Relaxed structures from a DFT study of Mg on Ru's site at the coherent twin boundary on (10-12) in Ru (P63/mmc)

They can include metastable forms and reference structures, such as a clean host or a free molecule. Learned potentials proposed many of the starting structures, and made any amorphous part.

A guest at one site (MgRu263), relaxed in r2SCAN:
264
Lattice="8.1128 -6.3332 0 8.1128 6.3332 0 0 0 34.8499" pbc="T T T"
Ru 8.113 5.894 0.43
Ru 2.697 -0.393 0.461
Ru 5.408 -0.396 0.462
Ru 8.113 -0.41 0.462
Ru 10.818 -0.396 0.462
Ru 13.529 -0.393 0.461
Ru 5.374 -4.152 0.984
Ru 10.852 -4.152 0.984
Mg 8.113 -4.145 0.982
Ru 5.394 2.19 0.977
Ru 8.113 2.181 0.979
Ru 10.832 2.19 0.977
Ru 4.055 -2.135 2.023
Ru 12.171 -2.135 2.023
Ru 6.762 4.187 2.017
Ru 9.464 4.187 2.017
Ru 6.745 -2.099 2.053
Ru 9.481 -2.099 2.053
Ru 1.374 0.434 2.578
Ru 14.852 0.434 2.578
Ru 4.052 0.455 2.56
Ru 6.764 0.469 2.561
Ru 9.462 0.469 2.561
Ru 12.174 0.455 2.56
Ru 5.419 -3.857 3.613
Ru 10.807 -3.857 3.613
Ru 5.406 2.478 3.62
Ru 8.113 2.468 3.613
Ru 10.82 2.478 3.62
Ru 8.113 -3.835 3.665
Ru 2.693 -1.262 4.108
Ru 5.401 -1.266 4.126
Ru 8.113 -1.276 4.101
Ru 10.825 -1.266 4.126
Ru 13.532 -1.262 4.108
Ru 8.113 5.066 4.111
Ru 1.352 0.724 5.2
Ru 4.054 0.723 5.196
Ru 6.759 0.722 5.193
Ru 9.467 0.722 5.193
Ru 12.172 0.723 5.196
Ru 14.873 0.724 5.2
Ru 4.06 -3.032 5.721
Ru 6.755 -3.026 5.739
Ru 9.47 -3.026 5.739
Ru 12.165 -3.032 5.721
Ru 6.762 3.302 5.727
Ru 9.464 3.302 5.727
Ru 2.705 -1.039 6.693
Ru 5.408 -1.037 6.689
Ru 8.113 -1.029 6.694
Ru 10.817 -1.037 6.689
Ru 13.52 -1.039 6.693
Ru 8.113 5.297 6.692
Ru 8.113 -4.634 7.338
Ru 2.705 1.697 7.338
Ru 5.409 1.706 7.337
Ru 8.113 1.685 7.322
Ru 10.817 1.706 7.337
Ru 13.521 1.697 7.338
Ru 4.056 -2.744 8.647
Ru 12.169 -2.744 8.647
Ru 1.35 -0.155 8.641
Ru 4.06 -0.156 8.641
Ru 6.753 -0.153 8.643
Ru 9.472 -0.153 8.643
Ru 12.166 -0.156 8.641
Ru 14.875 -0.155 8.641
Ru 6.761 3.59 8.649
Ru 9.464 3.59 8.649
Ru 6.76 -2.742 8.651
Ru 9.466 -2.742 8.651
Ru 8.113 -4.638 9.955
Ru 2.704 1.693 9.955
Ru 5.408 1.697 9.952
Ru 8.113 1.688 9.958
Ru 10.818 1.697 9.952
Ru 13.522 1.693 9.955
Ru 2.704 -1.033 10.59
Ru 5.408 -1.032 10.594
Ru 8.113 -1.028 10.59
Ru 10.817 -1.032 10.594
Ru 13.521 -1.033 10.59
Ru 8.113 5.302 10.592
Ru 4.057 -3.03 11.562
Ru 6.761 -3.029 11.561
Ru 9.465 -3.029 11.561
Ru 12.169 -3.03 11.562
Ru 6.761 3.304 11.56
Ru 9.464 3.304 11.56
Ru 1.352 0.722 12.093
Ru 4.056 0.722 12.093
Ru 6.76 0.722 12.094
Ru 9.465 0.722 12.094
Ru 12.169 0.722 12.093
Ru 14.873 0.722 12.093
Ru 2.704 -1.269 13.17
Ru 5.409 -1.268 13.171
Ru 8.113 -1.269 13.171
Ru 10.817 -1.268 13.171
Ru 13.521 -1.269 13.17
Ru 8.113 5.064 13.17
Ru 5.409 -3.859 13.666
Ru 8.113 -3.857 13.665
Ru 10.817 -3.859 13.666
Ru 5.408 2.476 13.665
Ru 8.113 2.476 13.665
Ru 10.817 2.476 13.665
Ru 1.352 0.457 14.722
Ru 4.056 0.456 14.723
Ru 6.76 0.457 14.723
Ru 9.465 0.457 14.723
Ru 12.169 0.456 14.723
Ru 14.874 0.457 14.722
Ru 4.056 -2.137 15.263
Ru 6.761 -2.137 15.263
Ru 9.465 -2.137 15.263
Ru 12.169 -2.137 15.263
Ru 6.761 4.197 15.263
Ru 9.465 4.197 15.263
Ru 5.408 -4.145 16.299
Ru 8.113 -4.146 16.3
Ru 10.817 -4.145 16.299
Ru 5.409 2.188 16.3
Ru 8.113 2.188 16.3
Ru 10.817 2.188 16.3
Ru 2.704 -0.396 16.819
Ru 5.409 -0.396 16.819
Ru 8.113 -0.396 16.819
Ru 10.817 -0.396 16.819
Ru 13.522 -0.396 16.819
Ru 8.113 5.937 16.818
Ru 4.056 -2.416 17.885
Ru 6.76 -2.416 17.885
Ru 9.465 -2.416 17.885
Ru 12.169 -2.416 17.885
Ru 6.761 3.917 17.885
Ru 9.465 3.917 17.885
Ru 6.761 -5.001 18.404
Ru 9.465 -5.001 18.404
Ru 4.056 1.333 18.404
Ru 6.761 1.333 18.404
Ru 9.465 1.333 18.404
Ru 12.169 1.333 18.404
Ru 2.704 -0.676 19.441
Ru 5.409 -0.676 19.441
Ru 8.113 -0.676 19.441
Ru 10.817 -0.676 19.441
Ru 13.521 -0.676 19.441
Ru 8.113 5.657 19.441
Ru 5.408 -3.269 19.982
Ru 8.113 -3.269 19.982
Ru 10.817 -3.269 19.982
Ru 5.408 3.064 19.982
Ru 8.113 3.064 19.981
Ru 10.817 3.064 19.982
Ru 1.352 1.045 21.039
Ru 4.057 1.045 21.039
Ru 6.76 1.045 21.038
Ru 9.465 1.045 21.038
Ru 12.169 1.045 21.039
Ru 14.874 1.045 21.039
Ru 4.056 -1.544 21.533
Ru 6.76 -1.544 21.533
Ru 9.465 -1.544 21.533
Ru 12.169 -1.544 21.533
Ru 6.761 4.789 21.533
Ru 9.465 4.789 21.533
Ru 5.409 -3.534 22.612
Ru 8.113 -3.534 22.612
Ru 10.817 -3.534 22.612
Ru 5.408 2.799 22.611
Ru 8.113 2.799 22.612
Ru 10.817 2.799 22.611
Ru 8.113 -6.116 23.142
Ru 2.705 0.218 23.142
Ru 5.409 0.217 23.142
Ru 8.113 0.217 23.14
Ru 10.817 0.217 23.142
Ru 13.521 0.218 23.142
Ru 4.057 -1.78 24.111
Ru 6.76 -1.78 24.111
Ru 9.465 -1.78 24.111
Ru 12.169 -1.78 24.111
Ru 6.76 4.554 24.111
Ru 9.466 4.554 24.111
Ru 6.761 -4.512 24.753
Ru 9.465 -4.512 24.753
Ru 4.056 1.821 24.753
Ru 6.761 1.82 24.752
Ru 9.464 1.82 24.752
Ru 12.169 1.821 24.753
Ru 5.409 -2.66 26.06
Ru 8.113 -2.658 26.06
Ru 10.817 -2.66 26.06
Ru 2.704 -0.07 26.066
Ru 5.409 -0.072 26.06
Ru 8.113 -0.064 26.071
Ru 10.816 -0.072 26.06
Ru 13.522 -0.07 26.066
Ru 5.41 3.674 26.06
Ru 8.113 3.674 26.059
Ru 10.816 3.674 26.06
Ru 8.113 6.263 26.06
Ru 6.761 -4.512 27.371
Ru 9.464 -4.512 27.371
Ru 4.058 1.822 27.371
Ru 6.761 1.82 27.367
Ru 9.464 1.82 27.367
Ru 12.168 1.822 27.371
Ru 4.056 -1.785 28.009
Ru 6.76 -1.787 28.012
Ru 9.466 -1.787 28.012
Ru 12.17 -1.785 28.009
Ru 6.762 4.545 28.011
Ru 9.464 4.545 28.011
Ru 8.113 -6.115 28.986
Ru 2.705 0.211 28.975
Ru 5.409 0.212 28.982
Ru 8.113 0.212 28.974
Ru 10.817 0.212 28.982
Ru 13.52 0.211 28.975
Ru 5.409 -3.537 29.511
Ru 8.113 -3.538 29.514
Ru 10.817 -3.537 29.511
Ru 5.411 2.791 29.51
Ru 8.113 2.804 29.522
Ru 10.815 2.791 29.51
Ru 4.058 -1.549 30.586
Ru 6.762 -1.549 30.59
Ru 9.464 -1.549 30.59
Ru 12.168 -1.549 30.586
Ru 6.76 4.784 30.59
Ru 9.466 4.784 30.59
Ru 1.354 1.039 31.073
Ru 4.058 1.042 31.085
Ru 6.759 1.038 31.08
Ru 9.467 1.038 31.08
Ru 12.167 1.042 31.085
Ru 14.871 1.039 31.073
Ru 5.406 -3.277 32.138
Ru 10.819 -3.277 32.138
Ru 8.113 3.056 32.142
Ru 8.113 -3.277 32.154
Ru 5.41 3.065 32.151
Ru 10.816 3.065 32.151
Ru 2.711 -0.689 32.675
Ru 5.414 -0.689 32.692
Ru 8.113 -0.682 32.686
Ru 10.812 -0.689 32.692
Ru 13.514 -0.689 32.675
Ru 8.113 5.663 32.693
Ru 6.747 -5.032 33.682
Ru 9.478 -5.032 33.682
Ru 4.059 1.326 33.716
Ru 6.761 1.327 33.724
Ru 9.464 1.327 33.724
Ru 12.167 1.326 33.716
Ru 4.059 -2.419 34.245
Ru 6.748 -2.396 34.222
Ru 9.478 -2.396 34.222
Ru 12.166 -2.419 34.245
Ru 6.761 3.905 34.237
Ru 9.465 3.905 34.237

A guest at one site (MgRu263), relaxed in r2SCAN:
264
Lattice="8.1128 -6.3332 0 8.1128 6.3332 0 0 0 34.8499" pbc="T T T"
Ru 2.72 -0.399 0.463
Ru 5.371 -0.395 0.458
Mg 8.113 -0.399 0.459
Ru 10.855 -0.395 0.458
Ru 13.506 -0.399 0.463
Ru 8.113 5.94 0.461
Ru 5.407 -4.148 0.978
Ru 8.113 -4.137 0.979
Ru 10.819 -4.148 0.978
Ru 5.418 2.181 0.979
Ru 8.113 2.232 1.006
Ru 10.807 2.181 0.979
Ru 6.747 -2.163 2.041
Ru 9.478 -2.163 2.041
Ru 4.059 -2.139 2.016
Ru 12.167 -2.139 2.016
Ru 6.759 4.208 2.027
Ru 9.467 4.208 2.027
Ru 1.351 0.46 2.558
Ru 4.054 0.461 2.567
Ru 6.748 0.488 2.604
Ru 9.478 0.488 2.604
Ru 12.172 0.461 2.567
Ru 14.875 0.46 2.558
Ru 8.113 -3.853 3.619
Ru 5.415 -3.847 3.611
Ru 10.811 -3.847 3.611
Ru 5.402 2.485 3.625
Ru 8.113 2.466 3.608
Ru 10.824 2.485 3.625
Ru 2.703 -1.27 4.107
Ru 5.408 -1.263 4.116
Ru 8.113 -1.262 4.1
Ru 10.817 -1.263 4.116
Ru 13.523 -1.27 4.107
Ru 8.113 5.07 4.114
Ru 1.354 0.723 5.198
Ru 4.056 0.722 5.195
Ru 6.758 0.725 5.207
Ru 9.468 0.725 5.207
Ru 12.17 0.722 5.195
Ru 14.871 0.723 5.198
Ru 4.058 -3.028 5.727
Ru 6.762 -3.027 5.727
Ru 9.464 -3.027 5.727
Ru 12.168 -3.028 5.727
Ru 6.758 3.305 5.723
Ru 9.468 3.305 5.723
Ru 2.703 -1.026 6.694
Ru 5.407 -1.035 6.694
Ru 8.113 -1.027 6.688
Ru 10.819 -1.035 6.694
Ru 13.523 -1.026 6.694
Ru 8.113 5.294 6.688
Ru 8.113 -4.63 7.336
Ru 2.703 1.697 7.332
Ru 5.406 1.703 7.338
Ru 8.113 1.691 7.325
Ru 10.82 1.703 7.338
Ru 13.522 1.697 7.332
Ru 6.759 -2.744 8.643
Ru 9.467 -2.744 8.643
Ru 1.35 -0.153 8.645
Ru 4.057 -0.155 8.644
Ru 6.759 -0.155 8.643
Ru 9.466 -0.155 8.643
Ru 12.169 -0.155 8.644
Ru 14.875 -0.153 8.645
Ru 4.058 -2.744 8.653
Ru 12.168 -2.744 8.653
Ru 6.76 3.593 8.652
Ru 9.466 3.593 8.652
Ru 8.113 -4.635 9.948
Ru 8.113 1.695 9.949
Ru 2.704 1.694 9.954
Ru 5.408 1.696 9.952
Ru 10.817 1.696 9.952
Ru 13.522 1.694 9.954
Ru 2.704 -1.034 10.592
Ru 5.409 -1.033 10.593
Ru 8.113 -1.035 10.592
Ru 10.817 -1.033 10.593
Ru 13.522 -1.034 10.592
Ru 8.113 5.298 10.593
Ru 4.057 -3.031 11.561
Ru 6.76 -3.032 11.562
Ru 9.465 -3.032 11.562
Ru 12.169 -3.031 11.561
Ru 6.761 3.301 11.561
Ru 9.464 3.301 11.561
Ru 1.352 0.721 12.093
Ru 4.057 0.72 12.093
Ru 6.761 0.72 12.093
Ru 9.464 0.72 12.093
Ru 12.169 0.72 12.093
Ru 14.874 0.721 12.093
Ru 2.704 -1.27 13.171
Ru 5.409 -1.27 13.171
Ru 8.113 -1.27 13.171
Ru 10.817 -1.27 13.171
Ru 13.521 -1.27 13.171
Ru 8.113 5.063 13.17
Ru 5.408 -3.86 13.665
Ru 8.113 -3.859 13.665
Ru 10.817 -3.86 13.665
Ru 5.408 2.474 13.665
Ru 8.113 2.473 13.666
Ru 10.817 2.474 13.665
Ru 1.352 0.455 14.722
Ru 4.056 0.455 14.722
Ru 6.761 0.455 14.722
Ru 9.465 0.455 14.722
Ru 12.169 0.455 14.722
Ru 14.874 0.455 14.722
Ru 4.056 -2.138 15.263
Ru 6.761 -2.138 15.263
Ru 9.465 -2.138 15.263
Ru 12.169 -2.138 15.263
Ru 6.76 4.195 15.263
Ru 9.465 4.195 15.263
Ru 5.409 -4.147 16.3
Ru 8.113 -4.147 16.3
Ru 10.817 -4.147 16.3
Ru 5.409 2.186 16.3
Ru 8.113 2.187 16.299
Ru 10.817 2.186 16.3
Ru 2.704 -0.398 16.819
Ru 5.409 -0.398 16.818
Ru 8.113 -0.398 16.819
Ru 10.817 -0.398 16.818
Ru 13.521 -0.398 16.819
Ru 8.113 5.935 16.819
Ru 4.057 -2.418 17.885
Ru 6.761 -2.419 17.885
Ru 9.465 -2.419 17.885
Ru 12.169 -2.418 17.885
Ru 6.761 3.915 17.885
Ru 9.465 3.915 17.885
Ru 6.761 -5.003 18.404
Ru 9.465 -5.003 18.404
Ru 4.056 1.331 18.404
Ru 6.761 1.331 18.404
Ru 9.465 1.331 18.404
Ru 12.169 1.331 18.404
Ru 2.704 -0.678 19.441
Ru 5.409 -0.678 19.441
Ru 8.113 -0.678 19.441
Ru 10.817 -0.678 19.441
Ru 13.521 -0.678 19.441
Ru 8.113 5.655 19.441
Ru 5.408 -3.271 19.981
Ru 8.113 -3.271 19.982
Ru 10.817 -3.271 19.981
Ru 5.408 3.062 19.982
Ru 8.113 3.062 19.981
Ru 10.817 3.062 19.982
Ru 1.352 1.043 21.039
Ru 4.057 1.043 21.039
Ru 6.761 1.043 21.039
Ru 9.465 1.043 21.039
Ru 12.169 1.043 21.039
Ru 14.874 1.043 21.039
Ru 4.056 -1.546 21.533
Ru 6.761 -1.546 21.533
Ru 9.465 -1.546 21.533
Ru 12.169 -1.546 21.533
Ru 6.76 4.787 21.533
Ru 9.465 4.787 21.533
Ru 5.408 -3.537 22.612
Ru 8.113 -3.536 22.611
Ru 10.817 -3.537 22.612
Ru 5.408 2.797 22.611
Ru 8.113 2.798 22.611
Ru 10.817 2.797 22.611
Ru 8.113 -6.119 23.145
Ru 2.705 0.215 23.142
Ru 5.409 0.215 23.143
Ru 8.113 0.216 23.142
Ru 10.817 0.215 23.143
Ru 13.521 0.215 23.142
Ru 4.057 -1.783 24.112
Ru 6.761 -1.782 24.111
Ru 9.465 -1.782 24.111
Ru 12.168 -1.783 24.112
Ru 6.761 4.55 24.111
Ru 9.465 4.55 24.111
Ru 6.759 -4.512 24.751
Ru 9.467 -4.512 24.751
Ru 4.056 1.821 24.751
Ru 6.76 1.821 24.752
Ru 9.465 1.821 24.752
Ru 12.169 1.821 24.751
Ru 5.409 -2.66 26.061
Ru 8.113 -2.662 26.061
Ru 10.816 -2.66 26.061
Ru 2.704 -0.07 26.065
Ru 5.409 -0.071 26.06
Ru 8.113 -0.072 26.062
Ru 10.816 -0.071 26.06
Ru 13.521 -0.07 26.065
Ru 5.408 3.674 26.061
Ru 8.113 3.674 26.061
Ru 10.817 3.674 26.061
Ru 8.113 6.261 26.05
Ru 6.761 -4.519 27.366
Ru 9.465 -4.519 27.366
Ru 4.055 1.822 27.371
Ru 6.76 1.821 27.37
Ru 9.465 1.821 27.37
Ru 12.17 1.822 27.371
Ru 4.056 -1.787 28.013
Ru 6.762 -1.782 28.008
Ru 9.464 -1.782 28.008
Ru 12.169 -1.787 28.013
Ru 6.761 4.549 28.009
Ru 9.465 4.549 28.009
Ru 8.113 -6.113 28.992
Ru 2.702 0.211 28.975
Ru 5.408 0.216 28.977
Ru 8.113 0.216 28.979
Ru 10.818 0.216 28.977
Ru 13.524 0.211 28.975
Ru 5.408 -3.535 29.518
Ru 8.113 -3.538 29.508
Ru 10.818 -3.535 29.518
Ru 5.407 2.797 29.512
Ru 8.113 2.798 29.513
Ru 10.819 2.797 29.512
Ru 6.755 -1.553 30.582
Ru 9.471 -1.553 30.582
Ru 4.059 -1.547 30.594
Ru 12.167 -1.547 30.594
Ru 6.76 4.786 30.586
Ru 9.465 4.786 30.586
Ru 1.354 1.042 31.086
Ru 4.056 1.039 31.082
Ru 6.761 1.04 31.079
Ru 9.465 1.04 31.079
Ru 12.169 1.039 31.082
Ru 14.872 1.042 31.086
Ru 5.401 -3.275 32.133
Ru 10.825 -3.275 32.133
Ru 5.419 3.054 32.147
Ru 8.113 3.058 32.147
Ru 10.806 3.054 32.147
Ru 8.113 -3.264 32.153
Ru 8.113 -0.7 32.639
Ru 2.706 -0.682 32.681
Ru 5.416 -0.68 32.692
Ru 10.81 -0.68 32.692
Ru 13.52 -0.682 32.681
Ru 8.113 5.658 32.687
Ru 6.765 -5.016 33.722
Ru 9.461 -5.016 33.722
Ru 4.058 1.329 33.724
Ru 12.168 1.329 33.724
Ru 6.74 1.351 33.704
Ru 9.486 1.351 33.704
Ru 6.748 -2.454 34.211
Ru 9.478 -2.454 34.211
Ru 4.055 -2.421 34.239
Ru 12.171 -2.421 34.239
Ru 6.762 3.922 34.246
Ru 9.464 3.922 34.246
